Relaxed crystal structures

Bi2O3 (Iba2), relaxed in r2SCAN+rVV10:
{"group": "Iba2", "cell": {"a": 5.088, "b": 12.428, "c": 5.375}, "sites": [["Bi", "8c", 0.2144, 0.1248, 0.183], ["O", "4a", 0, 0, 0.9733], ["O", "8c", 0.1362, 0.1942, 0.8138]]}

Bi2O3 (C2/c), relaxed in r2SCAN+rVV10:
{"group": "C2/c", "cell": {"a": 13.456, "b": 5.448, "c": 10.169, "beta": 112.12}, "sites": [["Bi", "8f", 0.1268, 0.9631, 0.4193], ["Bi", "8f", 0.1225, 0.4624, 0.205], ["O", "4e", 0, 0.7619, 0.25], ["O", "4e", 0, 0.2546, 0.25], ["O", "8f", 0.1877, 0.5893, 0.4133], ["O", "8f", 0.198, 0.1022, 0.2832]]}

Bi2O3 (C2/c), relaxed in r2SCAN+rVV10:
{"group": "C2/c", "cell": {"a": 13.361, "b": 5.519, "c": 10.238, "beta": 113.98}, "sites": [["Bi", "8f", 0.1238, 0.9505, 0.9563], ["Bi", "8f", 0.1238, 0.4535, 0.1667], ["O", "8f", 0.0037, 0.7541, 1.0215], ["O", "8f", 0.1906, 0.5837, 0.0289], ["O", "8f", 0.202, 0.0961, 0.161]]}

Bi2O3 (Pbca), relaxed in r2SCAN+rVV10:
{"group": "Pbca", "cell": {"a": 10.125, "b": 12.466, "c": 5.464}, "sites": [["Bi", "8c", 0.9813, 0.8786, 0.2127], ["Bi", "8c", 0.7681, 0.8715, 0.7178], ["O", "8c", 0.8697, 0.7551, 0.0131], ["O", "8c", 0.9461, 0.9382, 0.839], ["O", "8c", 0.8101, 0.9476, 0.3576]]}

Bi2O3 (Pbca), relaxed in PBEsol:
{"group": "Pbca", "cell": {"a": 10.322, "b": 12.468, "c": 5.514}, "sites": [["Bi", "8c", 0.9772, 0.8774, 0.2045], ["Bi", "8c", 0.7701, 0.8736, 0.7086], ["O", "8c", 0.8682, 0.7545, 0.0007], ["O", "8c", 0.945, 0.9399, 0.8355], ["O", "8c", 0.8101, 0.9488, 0.3507]]}
